Relaxed surfaces of RbGa4Co14Fe12 (P4/mmm)

Miller indices refer to the conventional cell with roughly a = 4.0 Å, c = 26.1 Å. A slab's termination, or an adsorbate's site, needn't be the most stable one. Unless it was free, the lattice is the bulk crystal's, which may come from another functional.

A (001) slab (28 Co, 24 Fe, 8 Ga and 2 Rb atoms, net moment 121.9 μB), relaxed in r2SCAN:
62
Lattice="5.6831 0 0 0 5.6831 0 0 0 42.0039" pbc="T T F"
Rb 0 0 8.105
Ga 1.432 1.432 11.054
Ga 4.251 1.432 11.054
Ga 1.432 4.251 11.054
Ga 4.251 4.251 11.054
Co 0 0 12.539
Co 2.842 0 12.548
Co 0 2.842 12.548
Co 2.842 2.842 12.552
Fe 1.419 1.419 13.908
Fe 4.264 1.419 13.908
Fe 1.419 4.264 13.908
Fe 4.264 4.264 13.908
Co 0 0 15.343
Co 2.842 0 15.343
Co 0 2.842 15.343
Co 2.842 2.842 15.342
Fe 1.421 1.421 16.748
Fe 4.262 1.421 16.748
Fe 1.421 4.262 16.748
Fe 4.262 4.262 16.748
Co 0 0 18.168
Co 2.842 0 18.168
Co 0 2.842 18.168
Co 2.842 2.842 18.169
Fe 1.421 1.421 19.584
Fe 4.262 1.421 19.584
Fe 1.421 4.262 19.584
Fe 4.262 4.262 19.584
Co 0 0 21.002
Co 2.842 0 21.002
Co 0 2.842 21.002
Co 2.842 2.842 21.002
Fe 1.421 1.421 22.419
Fe 4.262 1.421 22.419
Fe 1.421 4.262 22.419
Fe 4.262 4.262 22.419
Co 0 0 23.835
Co 2.842 0 23.835
Co 0 2.842 23.835
Co 2.842 2.842 23.836
Fe 1.421 1.421 25.256
Fe 4.263 1.421 25.256
Fe 1.421 4.263 25.256
Fe 4.263 4.263 25.256
Co 0 0 26.662
Co 2.842 0 26.661
Co 0 2.842 26.661
Co 2.842 2.842 26.661
Fe 1.423 1.423 28.096
Fe 4.261 1.423 28.096
Fe 1.423 4.261 28.096
Fe 4.261 4.261 28.096
Co 0 0 29.452
Co 2.842 0 29.456
Co 0 2.842 29.456
Co 2.842 2.842 29.464
Ga 1.409 1.409 30.95
Ga 4.274 1.409 30.95
Ga 1.409 4.274 30.95
Ga 4.274 4.274 30.95
Rb 2.842 2.842 33.899

A (100) slab (42 Co, 36 Fe, 12 Ga and 3 Rb atoms, net moment 178.3 μB), relaxed in r2SCAN with the first 31 atoms held:
93
Lattice="4.0186 0 0 0 26.1039 0 0 0 25.9464" pbc="T T F"
Rb 0 0 11.969
Ga 2.009 3.089 11.969
Co 0 4.595 11.969
Fe 2.009 5.953 11.969
Co 0 7.392 11.969
Fe 2.009 8.796 11.969
Co 0 10.218 11.969
Fe 2.009 11.634 11.969
Co 0 13.052 11.969
Fe 2.009 14.47 11.969
Co 0 15.886 11.969
Fe 2.009 17.308 11.969
Co 0 18.712 11.969
Fe 2.009 20.151 11.969
Co 0 21.509 11.969
Ga 2.009 23.015 11.969
Ga 0 3.089 13.978
Co 2.009 4.6 13.978
Fe 0 5.953 13.978
Co 2.009 7.391 13.978
Fe 0 8.796 13.978
Co 2.009 10.218 13.978
Fe 0 11.634 13.978
Co 2.009 13.052 13.978
Fe 0 14.47 13.978
Co 2.009 15.886 13.978
Fe 0 17.308 13.978
Co 2.009 18.712 13.978
Fe 0 20.151 13.978
Co 2.009 21.504 13.978
Ga 0 23.015 13.978
Rb 0 0 7.364
Ga 2.009 3.505 7.444
Ga 2.009 22.598 7.444
Co 0 4.664 8.022
Fe 2.009 6.028 7.972
Co 0 7.421 8.041
Fe 2.009 8.818 7.956
Co 0 10.233 8.043
Fe 2.009 11.641 7.957
Co 0 13.052 8.044
Fe 2.009 14.463 7.957
Co 0 15.871 8.043
Fe 2.009 17.286 7.956
Co 0 18.683 8.041
Fe 2.009 20.076 7.972
Co 0 21.44 8.022
Ga 0 3.124 9.877
Fe 0 11.638 9.949
Fe 0 14.466 9.949
Ga 0 22.979 9.877
Co 2.009 4.607 9.966
Fe 0 5.969 9.952
Co 2.009 7.409 9.976
Fe 0 8.807 9.95
Co 2.009 10.224 9.971
Co 2.009 13.052 9.971
Co 2.009 15.88 9.971
Fe 0 17.297 9.95
Co 2.009 18.695 9.976
Fe 0 20.135 9.952
Co 2.009 21.497 9.966
Co 0 4.616 15.98
Fe 2.009 5.976 15.99
Co 0 7.417 15.966
Fe 2.009 8.815 15.992
Co 0 10.228 15.975
Fe 2.009 11.64 15.996
Co 0 13.052 15.974
Fe 2.009 14.464 15.996
Co 0 15.876 15.975
Fe 2.009 17.289 15.992
Co 0 18.686 15.966
Fe 2.009 20.128 15.99
Co 0 21.488 15.98
Ga 2.009 3.142 16.066
Ga 2.009 22.962 16.066
Rb 0 0 17.02
Co 2.009 4.684 17.926
Co 2.009 7.438 17.899
Co 2.009 10.239 17.902
Co 2.009 13.052 17.901
Co 2.009 15.865 17.902
Co 2.009 18.666 17.899
Co 2.009 21.42 17.926
Fe 0 6.07 17.967
Fe 0 8.833 17.992
Fe 0 11.647 17.99
Fe 0 14.457 17.99
Fe 0 17.271 17.992
Fe 0 20.034 17.967
Ga 0 3.645 18.613
Ga 0 22.459 18.613

A (112) slab (56 Co, 48 Fe, 16 Ga and 4 Rb atoms, net moment 243.7 μB), relaxed in r2SCAN with the first 45 atoms held:
124
Lattice="5.6831 0 0 0 26.7154 0 0 0 26.8778" pbc="T T F"
Fe 1.421 19.387 11.451
Fe 4.262 19.387 11.451
Fe 1.421 7.688 11.812
Fe 4.262 7.688 11.812
Co 0 14.918 11.932
Co 2.842 14.918 11.932
Ga 1.421 22.186 12.061
Ga 4.262 22.186 12.061
Co 0 3.281 12.307
Co 2.842 3.286 12.308
Fe 1.421 10.461 12.416
Fe 4.262 10.461 12.416
Co 0 17.68 12.534
Co 2.842 17.68 12.534
Co 0 6.013 12.902
Co 2.842 6.013 12.902
Fe 1.421 13.232 13.019
Fe 4.262 13.232 13.019
Co 0 20.407 13.127
Co 2.842 20.412 13.128
Ga 1.421 1.507 13.375
Ga 4.262 1.507 13.375
Co 0 8.775 13.503
Co 2.842 8.775 13.503
Fe 1.421 16.005 13.623
Fe 4.262 16.005 13.623
Fe 1.421 4.306 13.984
Fe 4.262 4.306 13.984
Co 0 11.544 14.106
Co 2.842 11.544 14.106
Rb 2.842 24.902 14.106
Fe 1.421 18.783 14.228
Fe 4.262 18.783 14.228
Fe 1.421 7.083 14.589
Fe 4.262 7.083 14.589
Co 0 14.313 14.709
Co 2.842 14.314 14.709
Ga 1.421 21.582 14.837
Ga 4.262 21.582 14.837
Co 0 2.682 15.085
Co 2.842 2.676 15.083
Fe 1.421 9.856 15.193
Fe 4.262 9.856 15.193
Co 0 17.075 15.31
Co 2.842 17.075 15.31
Rb 2.842 26.446 7.935
Co 0 10.015 8.083
Co 2.842 10.015 8.083
Fe 1.421 17.184 8.157
Fe 4.262 17.184 8.157
Fe 1.421 5.601 8.501
Fe 4.262 5.601 8.501
Co 0 12.746 8.686
Co 2.842 12.747 8.686
Fe 1.422 19.973 8.756
Fe 4.261 19.973 8.756
Fe 1.421 8.354 9.01
Fe 4.262 8.354 9.01
Ga 1.427 22.722 9.014
Ga 4.257 22.722 9.014
Co 0 15.562 9.193
Co 2.842 15.562 9.193
Co 0 3.997 9.471
Co 2.842 3.996 9.476
Fe 1.421 11.096 9.626
Fe 4.262 11.096 9.626
Co 0 18.303 9.735
Co 2.842 18.302 9.735
Co 0 6.652 10.121
Co 2.842 6.652 10.122
Fe 1.421 13.832 10.207
Fe 4.262 13.832 10.207
Co 0 21.048 10.327
Co 2.842 21.043 10.33
Ga 1.422 2.222 10.486
Ga 4.261 2.222 10.486
Co 0 9.375 10.751
Co 2.842 9.375 10.751
Fe 1.421 16.589 10.845
Fe 4.262 16.589 10.845
Rb 0 25.497 11.091
Fe 1.42 4.923 11.204
Fe 4.263 4.923 11.204
Co 0 12.148 11.375
Co 2.842 12.148 11.375
Co 0 5.428 15.678
Co 2.842 5.428 15.676
Fe 1.417 12.641 15.798
Fe 4.266 12.641 15.798
Co 0 19.825 15.914
Co 2.842 19.825 15.918
Ga 1.415 0.924 16.21
Ga 4.268 0.924 16.21
Co 0 8.192 16.284
Co 2.842 8.185 16.26
Fe 1.422 15.382 16.453
Fe 4.261 15.382 16.453
Fe 1.423 3.708 16.779
Fe 4.261 3.708 16.779
Co 0 10.909 16.899
Co 2.842 10.925 16.886
Fe 1.421 18.118 16.998
Fe 4.262 18.118 16.998
Fe 1.416 6.53 17.395
Fe 4.267 6.53 17.395
Co 0 13.652 17.45
Co 2.842 13.646 17.451
Co 0 2.033 17.829
Co 2.842 2.028 17.828
Ga 1.419 20.711 17.827
Ga 4.265 20.711 17.827
Rb 0 24.289 17.847
Fe 1.504 9.244 17.925
Fe 4.179 9.244 17.925
Co 0 16.48 17.993
Co 2.842 16.481 17.994
Co 0 4.881 18.347
Co 2.842 4.882 18.349
Fe 1.414 12.017 18.478
Fe 4.269 12.017 18.478
Co 2.842 18.876 18.743
Co 0 18.859 18.755
Ga 1.422 3.185 19.447
Ga 4.262 3.185 19.447

A (101) slab (42 Co, 36 Fe, 12 Ga and 3 Rb atoms, net moment 178.2 μB), relaxed in r2SCAN with the first 39 atoms held:
93
Lattice="4.0186 0 0 0 26.4114 0 0 0 28.8613" pbc="T T F"
Fe 2.009 16.495 12.099
Co 2.009 3.63 12.152
Co 0 17.883 12.313
Fe 0 4.967 12.358
Fe 2.009 19.305 12.532
Co 2.009 6.388 12.576
Co 0 20.647 12.739
Fe 0 7.776 12.79
Co 2.009 9.182 13.006
Ga 2.009 22.136 12.968
Fe 0 10.581 13.222
Co 2.009 11.983 13.438
Rb 0 25.189 13.438
Fe 0 13.385 13.653
Ga 2.009 1.83 13.908
Co 2.009 14.784 13.869
Co 0 3.319 14.137
Fe 0 16.189 14.085
Fe 2.009 4.661 14.344
Co 2.009 17.577 14.299
Fe 0 18.999 14.518
Co 0 6.083 14.562
Co 2.009 20.336 14.724
Fe 2.009 7.471 14.776
Co 0 8.876 14.992
Ga 0 21.83 14.954
Fe 2.009 10.275 15.208
Co 0 11.677 15.424
Fe 2.009 13.079 15.639
Ga 0 1.524 15.894
Co 0 14.478 15.855
Co 2.009 3.018 16.124
Fe 2.009 15.884 16.071
Fe 0 4.355 16.329
Co 0 17.272 16.285
Co 2.009 5.777 16.548
Fe 2.009 18.693 16.504
Co 0 20.036 16.71
Fe 0 7.165 16.762
Ga 0 3.433 7.391
Co 2.009 4.35 8.241
Fe 0 5.726 8.418
Co 2.009 7.054 8.708
Fe 0 8.445 8.828
Rb 0 26.117 8.873
Co 2.009 9.814 9.134
Fe 0 11.219 9.26
Co 2.009 12.594 9.564
Fe 0 14 9.69
Ga 2.009 2.54 9.842
Co 2.009 15.38 9.995
Co 0 3.986 10.147
Fe 0 16.791 10.118
Fe 2.009 5.314 10.366
Co 2.009 18.165 10.42
Ga 0 22.127 10.406
Co 0 6.731 10.614
Fe 0 19.561 10.559
Fe 2.009 8.113 10.805
Co 2.009 20.921 10.854
Co 0 9.505 11.036
Fe 2.009 10.904 11.23
Co 0 12.296 11.466
Fe 2.009 13.697 11.66
Ga 0 2.184 11.86
Co 0 15.091 11.896
Co 2.009 8.568 16.965
Ga 2.009 21.495 17.006
Fe 0 9.962 17.201
Co 2.009 11.363 17.395
Fe 0 12.753 17.631
Co 2.009 14.152 17.824
Co 0 2.753 18.005
Fe 0 15.539 18.055
Co 2.009 16.922 18.245
Rb 0 24.77 18.222
Fe 2.009 4.111 18.302
Co 0 5.5 18.441
Ga 2.009 1.566 18.473
Fe 0 18.328 18.49
Fe 2.009 6.87 18.745
Co 2.009 19.659 18.711
Co 0 8.28 18.867
Ga 0 21.069 19.05
Fe 2.009 9.658 19.171
Co 0 11.063 19.298
Fe 2.009 12.436 19.602
Co 0 13.838 19.726
Fe 2.009 15.206 20.034
Co 0 16.589 20.153
Fe 2.009 17.909 20.443
Co 0 19.273 20.621
Ga 2.009 20.225 21.426

A (102) slab (42 Co, 36 Fe, 12 Ga and 3 Rb atoms, net moment 179.9 μB), relaxed in r2SCAN with the first 56 atoms held:
93
Lattice="4.0186 0 0 0 27.3132 0 0 0 31.3651" pbc="T T F"
Co 2.009 2.623 12.235
Fe 2.009 9.936 12.385
Co 2.009 17.293 12.547
Fe 0 3.916 12.634
Co 0 11.292 12.802
Rb 0 24.948 12.802
Fe 0 18.667 12.971
Co 2.009 5.29 13.057
Fe 2.009 12.647 13.219
Co 2.009 19.96 13.369
Fe 0 6.633 13.47
Co 0 14 13.636
Ga 2.009 0.587 13.711
Ga 0 21.405 13.814
Co 2.009 7.992 13.888
Fe 2.009 15.359 14.054
Co 0 2.027 14.154
Fe 0 9.345 14.305
Co 0 16.701 14.468
Fe 2.009 3.325 14.554
Co 2.009 10.7 14.722
Fe 2.009 18.076 14.891
Co 0 4.699 14.977
Fe 0 12.056 15.14
Co 0 19.374 15.291
Fe 2.009 6.041 15.39
Co 2.009 13.409 15.556
Ga 0 27.309 15.631
Ga 2.009 20.814 15.734
Co 0 7.401 15.809
Fe 0 14.768 15.975
Co 2.009 1.44 16.076
Fe 2.009 8.754 16.225
Co 2.009 16.11 16.388
Fe 0 2.733 16.474
Co 0 10.109 16.643
Rb 0 23.766 16.643
Fe 0 17.485 16.811
Co 2.009 4.108 16.897
Fe 2.009 11.464 17.06
Co 2.009 18.778 17.209
Fe 0 5.45 17.311
Co 0 12.818 17.477
Ga 2.009 26.718 17.552
Co 2.009 6.809 17.729
Ga 0 20.222 17.654
Fe 2.009 14.177 17.895
Co 0 0.844 17.995
Fe 0 8.162 18.146
Co 0 15.519 18.308
Fe 2.009 2.142 18.395
Co 2.009 9.518 18.563
Fe 2.009 16.893 18.732
Co 0 3.517 18.818
Fe 0 10.873 18.98
Co 0 18.192 19.131
Ga 0 3.374 7.312
Rb 0 27.295 7.794
Co 2.009 3.95 8.434
Fe 0 5.278 8.861
Co 2.009 6.534 9.33
Fe 0 7.887 9.647
Ga 2.009 1.938 9.801
Co 2.009 9.186 10.149
Co 0 3.297 10.291
Fe 0 10.555 10.475
Fe 2.009 4.562 10.703
Co 2.009 11.866 10.981
Co 0 5.923 11.172
Fe 0 13.242 11.303
Fe 2.009 7.257 11.556
Ga 0 1.257 11.703
Co 2.009 14.57 11.805
Co 0 8.597 11.986
Fe 0 15.942 12.139
Fe 2.009 4.868 19.226
Co 2.009 12.213 19.379
Co 0 6.239 19.559
Ga 2.009 19.516 19.634
Fe 0 13.549 19.81
Fe 2.009 7.566 20.06
Co 2.009 14.887 20.201
Co 0 8.941 20.384
Fe 0 16.226 20.646
Fe 2.009 10.256 20.892
Co 2.009 17.511 21.064
Co 0 11.623 21.216
Ga 0 18.836 21.589
Fe 2.009 12.927 21.722
Co 0 14.27 22.042
Fe 2.009 15.531 22.53
Co 0 16.853 22.895
Ga 2.009 17.724 23.787

A (113) slab (56 Co, 48 Fe, 16 Ga and 4 Rb atoms, net moment 243.1 μB), relaxed in r2SCAN with the first 47 atoms held:
124
Lattice="5.6831 0 0 2.8416 27.4606 0 0 0 26.3129" pbc="T T F"
Fe 1.421 5.218 11.149
Fe 4.262 5.218 11.149
Co 2.842 9.713 11.122
Co 5.683 9.713 11.122
Fe 4.262 14.196 11.091
Fe 7.104 14.196 11.091
Co 2.842 21.328 11.926
Co 5.683 21.323 11.924
Fe 1.421 7.92 12.031
Fe 4.262 7.92 12.031
Co 2.842 12.407 12.002
Co 5.683 12.407 12.002
Fe 4.262 16.894 11.972
Fe 7.104 16.894 11.972
Co 2.842 3.486 12.078
Co 5.683 3.491 12.079
Co 2.842 6.144 12.946
Co 5.683 6.144 12.946
Fe 1.421 10.618 12.912
Fe 4.262 10.618 12.912
Co 2.842 15.101 12.882
Co 5.683 15.101 12.882
Fe 4.262 19.596 12.855
Fe 7.104 19.596 12.855
Ga 1.421 1.613 12.961
Ga 4.262 1.613 12.961
Rb 2.842 25.696 13.352
Ga 4.262 22.319 13.744
Ga 7.104 22.319 13.744
Fe 1.421 4.336 13.85
Fe 4.262 4.336 13.85
Co 2.842 8.831 13.823
Co 5.683 8.831 13.823
Fe 1.421 13.314 13.793
Fe 4.262 13.314 13.793
Co 2.842 17.788 13.759
Co 5.683 17.788 13.759
Co 2.842 20.441 14.625
Co 5.683 20.446 14.627
Fe 1.421 7.038 14.732
Fe 4.262 7.038 14.732
Co 2.842 11.525 14.703
Co 5.683 11.525 14.703
Fe 4.262 16.012 14.674
Fe 7.104 16.012 14.674
Co 2.842 2.609 14.78
Co 5.683 2.604 14.779
Rb 5.683 2.977 6.635
Ga 4.153 23.837 8.21
Ga 7.213 23.837 8.21
Fe 1.42 6.196 8.525
Fe 4.263 6.196 8.525
Co 2.842 10.632 8.534
Co 5.683 10.631 8.534
Fe 4.265 15.07 8.49
Fe 7.101 15.07 8.49
Co 2.842 19.521 8.475
Co 5.683 19.527 8.463
Co 2.842 21.856 9.017
Fe 4.28 17.773 9.237
Fe 7.086 17.773 9.237
Co 5.683 22.213 9.229
Co 2.842 4.488 9.3
Fe 1.421 8.866 9.297
Fe 4.262 8.866 9.297
Co 2.842 13.334 9.347
Co 5.683 13.337 9.348
Co 5.683 4.517 9.358
Rb 5.683 26.723 9.918
Fe 4.301 20.413 10.147
Fe 7.065 20.413 10.147
Ga 1.415 2.652 10.158
Ga 4.268 2.652 10.158
Co 2.842 7.06 10.245
Co 5.683 7.067 10.246
Fe 1.42 11.516 10.18
Fe 4.263 11.516 10.18
Co 2.842 15.995 10.179
Co 5.683 15.989 10.186
Ga 4.193 23.113 10.898
Ga 7.174 23.113 10.898
Co 2.842 18.645 11.072
Co 5.683 18.634 11.078
Co 2.842 5.279 15.647
Co 5.683 5.279 15.647
Fe 1.421 9.755 15.614
Fe 4.262 9.755 15.614
Co 2.842 14.22 15.567
Co 5.683 14.22 15.567
Fe 4.263 18.687 15.558
Fe 7.103 18.687 15.558
Ga 1.423 0.748 15.723
Ga 4.26 0.748 15.723
Co 2.842 7.96 16.516
Co 5.683 7.959 16.516
Fe 1.421 12.425 16.519
Fe 4.262 12.425 16.519
Co 2.842 16.856 16.463
Co 5.683 16.856 16.463
Fe 1.419 3.455 16.569
Fe 4.264 3.455 16.569
Ga 4.263 21.274 16.566
Ga 7.103 21.274 16.566
Rb 5.683 24.857 17.211
Co 2.842 1.682 17.441
Co 5.683 1.677 17.447
Co 2.842 10.611 17.357
Co 5.683 10.611 17.357
Fe 4.262 15.06 17.399
Fe 7.104 15.06 17.399
Co 2.842 19.414 17.367
Co 5.683 19.412 17.372
Fe 1.42 6.199 17.47
Fe 4.263 6.199 17.47
Co 2.842 4.462 18.244
Co 5.683 4.459 18.246
Fe 1.421 8.886 18.213
Fe 4.262 8.886 18.213
Co 2.842 13.298 18.168
Co 5.683 13.297 18.168
Fe 4.262 17.722 18.19
Fe 7.104 17.722 18.19
Ga 1.424 2.666 19.168
Ga 4.259 2.666 19.168

A (111) slab (56 Co, 48 Fe, 16 Ga and 4 Rb atoms, net moment 243.8 μB), relaxed in r2SCAN with the first 46 atoms held:
124
Lattice="5.6831 0 0 2.8416 26.2581 0 0 0 27.7804" pbc="T T F"
Rb 2.842 25.643 11.853
Fe 4.262 13.924 12.007
Fe 7.104 13.924 12.007
Fe 4.262 16.745 12.314
Fe 7.104 16.745 12.314
Co 2.842 3.958 12.351
Co 5.683 3.953 12.35
Fe 4.262 19.571 12.621
Fe 7.104 19.571 12.621
Co 2.842 6.733 12.653
Co 5.683 6.733 12.653
Ga 4.262 22.419 12.931
Ga 7.104 22.419 12.931
Co 2.842 9.543 12.959
Co 5.683 9.543 12.959
Co 2.842 12.36 13.265
Co 5.683 12.36 13.265
Ga 1.421 2.302 13.6
Ga 4.262 2.302 13.6
Co 2.842 15.178 13.572
Co 5.683 15.178 13.572
Fe 1.421 5.15 13.91
Fe 4.262 5.15 13.91
Co 2.842 17.988 13.878
Co 5.683 17.987 13.878
Fe 1.421 7.975 14.217
Fe 4.262 7.975 14.217
Co 2.842 20.762 14.18
Co 5.683 20.768 14.181
Fe 1.421 10.797 14.524
Fe 4.262 10.797 14.524
Rb 5.683 25.336 14.678
Fe 4.262 13.616 14.831
Fe 7.104 13.616 14.831
Fe 4.262 16.438 15.139
Fe 7.104 16.438 15.139
Co 2.842 3.645 15.175
Co 5.683 3.651 15.176
Fe 4.262 19.264 15.446
Fe 7.104 19.264 15.446
Co 2.842 6.426 15.478
Co 5.683 6.426 15.478
Co 2.842 9.235 15.784
Co 5.683 9.235 15.784
Ga 4.262 22.111 15.756
Ga 7.104 22.111 15.756
Ga 1.415 3.333 7.646
Ga 4.268 3.333 7.646
Rb 5.683 26.136 8.222
Fe 1.53 5.966 8.3
Fe 4.154 5.966 8.3
Fe 1.332 8.624 8.601
Fe 4.351 8.624 8.601
Fe 1.509 11.406 8.926
Fe 4.174 11.406 8.926
Fe 4.175 14.239 9.229
Fe 7.192 14.239 9.229
Co 5.683 4.384 9.441
Co 2.842 4.345 9.476
Fe 4.354 17.052 9.517
Fe 7.012 17.052 9.517
Co 5.683 7.093 9.842
Fe 4.169 19.806 9.844
Fe 7.197 19.806 9.844
Co 2.842 7.114 9.86
Ga 4.276 22.62 9.911
Ga 7.09 22.62 9.911
Co 2.842 9.865 10.142
Co 5.683 9.885 10.136
Co 2.842 12.674 10.443
Co 5.683 12.677 10.416
Ga 1.411 2.712 10.675
Ga 4.272 2.712 10.675
Co 2.842 15.497 10.738
Co 5.683 15.478 10.729
Co 2.842 18.276 11.045
Co 5.683 18.295 11.045
Fe 1.419 5.484 11.089
Fe 4.264 5.484 11.089
Co 2.842 21.095 11.346
Co 5.683 21.059 11.321
Fe 1.415 8.305 11.421
Fe 4.268 8.305 11.421
Fe 1.418 11.111 11.719
Fe 4.265 11.111 11.719
Co 2.842 12.053 16.038
Co 5.683 12.053 16.038
Co 2.842 14.864 16.342
Co 5.683 14.865 16.341
Co 2.842 17.664 16.646
Co 5.683 17.666 16.646
Ga 1.457 2.139 16.677
Ga 4.226 2.139 16.677
Fe 1.413 4.898 16.762
Fe 4.27 4.898 16.762
Co 2.842 20.459 16.997
Co 5.683 20.485 17.006
Fe 1.416 7.688 17.106
Fe 4.267 7.688 17.106
Fe 1.426 10.492 17.384
Fe 4.258 10.492 17.384
Fe 4.259 13.296 17.672
Fe 7.107 13.296 17.672
Co 5.683 3.507 18.046
Fe 4.267 16.082 17.975
Fe 7.099 16.082 17.975
Co 2.842 3.659 18.163
Co 2.842 6.133 18.221
Co 5.683 6.122 18.221
Fe 4.27 18.871 18.253
Fe 7.096 18.871 18.253
Rb 2.842 25.02 18.323
Co 2.842 8.947 18.513
Co 5.683 9.002 18.522
Co 2.842 11.764 18.791
Co 5.683 11.761 18.781
Ga 4.225 21.534 18.826
Ga 7.141 21.534 18.826
Co 5.683 14.526 19.09
Co 2.842 14.574 19.094
Co 2.842 17.338 19.398
Co 5.683 17.353 19.4
Co 5.683 19.894 19.845
Co 2.842 19.737 19.923

A (113) slab (56 Co, 48 Fe, 16 Ga and 4 Rb atoms, net moment 243.6 μB), relaxed in r2SCAN with the first 52 atoms held:
124
Lattice="5.6831 0 0 2.8416 27.4606 0 0 0 28.4108" pbc="T T F"
Co 2.842 5.262 12.448
Co 5.683 5.262 12.448
Fe 1.421 9.736 12.415
Fe 4.262 9.736 12.415
Co 2.842 14.219 12.384
Co 5.683 14.219 12.384
Fe 4.262 18.714 12.357
Fe 7.104 18.714 12.357
Ga 1.421 0.731 12.463
Ga 4.262 0.731 12.463
Rb 5.683 24.814 12.855
Ga 4.262 21.437 13.247
Ga 7.104 21.437 13.247
Co 2.842 7.949 13.326
Co 5.683 7.949 13.326
Fe 1.421 12.432 13.295
Fe 4.262 12.432 13.295
Co 2.842 16.906 13.261
Co 5.683 16.906 13.261
Fe 1.421 3.454 13.352
Fe 4.262 3.454 13.352
Co 2.842 19.564 14.13
Co 5.683 19.559 14.128
Fe 1.421 6.156 14.235
Fe 4.262 6.156 14.235
Co 2.842 10.643 14.205
Co 5.683 10.643 14.205
Fe 4.262 15.13 14.176
Fe 7.104 15.13 14.176
Co 2.842 1.722 14.281
Co 5.683 1.727 14.283
Co 2.842 4.38 15.149
Co 5.683 4.38 15.149
Fe 1.421 8.854 15.116
Fe 4.262 8.854 15.116
Co 2.842 13.337 15.085
Co 5.683 13.337 15.085
Fe 4.262 17.832 15.058
Fe 7.104 17.832 15.058
Ga 4.262 27.309 15.164
Ga 7.104 27.309 15.164
Rb 2.842 23.932 15.556
Ga 4.262 20.555 15.948
Ga 7.104 20.555 15.948
Co 2.842 7.067 16.027
Co 5.683 7.067 16.027
Fe 1.421 11.55 15.996
Fe 4.262 11.55 15.996
Co 2.842 16.024 15.963
Co 5.683 16.024 15.963
Fe 1.421 2.572 16.054
Fe 4.262 2.572 16.054
Fe 1.43 5.369 8.03
Fe 4.253 5.369 8.03
Co 2.842 3.669 8.83
Co 5.683 3.671 8.831
Fe 1.342 7.994 8.881
Fe 4.341 7.994 8.881
Co 2.842 12.401 8.926
Co 5.683 12.401 8.928
Rb 2.842 25.842 9.45
Ga 1.426 1.814 9.625
Ga 4.257 1.814 9.625
Co 2.842 6.23 9.749
Fe 1.427 10.648 9.7
Fe 4.256 10.648 9.7
Co 5.683 6.215 9.762
Co 2.842 15.046 9.775
Co 5.683 15.034 9.77
Co 2.842 8.852 10.624
Co 5.683 8.853 10.649
Fe 1.422 13.336 10.572
Fe 4.261 13.336 10.572
Fe 1.422 4.37 10.653
Fe 4.261 4.37 10.653
Co 2.842 17.808 10.683
Co 5.683 17.819 10.684
Ga 4.232 22.289 10.656
Ga 7.134 22.289 10.656
Fe 4.263 16.044 11.413
Fe 7.103 16.044 11.413
Co 2.842 20.365 11.441
Co 2.842 11.513 11.525
Co 5.683 11.512 11.526
Co 5.683 20.416 11.468
Co 2.842 2.595 11.576
Co 5.683 2.592 11.577
Fe 1.425 7.058 11.557
Fe 4.258 7.058 11.557
Fe 4.262 14.234 16.849
Fe 7.104 14.234 16.849
Co 2.842 18.69 16.834
Co 5.683 18.694 16.834
Co 5.683 0.869 16.94
Co 2.842 9.749 16.897
Co 5.683 9.757 16.921
Co 2.842 0.905 16.956
Fe 1.42 5.24 16.976
Fe 4.263 5.24 16.976
Co 2.842 3.502 17.719
Co 5.683 3.49 17.715
Fe 1.415 7.936 17.844
Fe 4.268 7.936 17.844
Co 2.842 12.434 17.787
Co 5.683 12.421 17.777
Fe 4.261 16.918 17.756
Fe 7.105 16.918 17.756
Ga 4.287 26.471 17.773
Ga 7.079 26.471 17.773
Co 2.842 6.193 18.615
Co 5.683 6.195 18.618
Co 5.683 15.072 18.647
Fe 1.512 10.663 18.651
Fe 4.172 10.663 18.651
Co 2.842 15.058 18.656
Ga 4.256 19.473 18.785
Ga 7.11 19.473 18.785
Rb 5.683 22.905 18.967
Fe 4.35 13.296 19.53
Fe 7.016 13.296 19.53
Co 2.842 17.617 19.577
Co 5.683 17.613 19.576
Fe 4.25 15.917 20.382
Fe 7.116 15.917 20.382
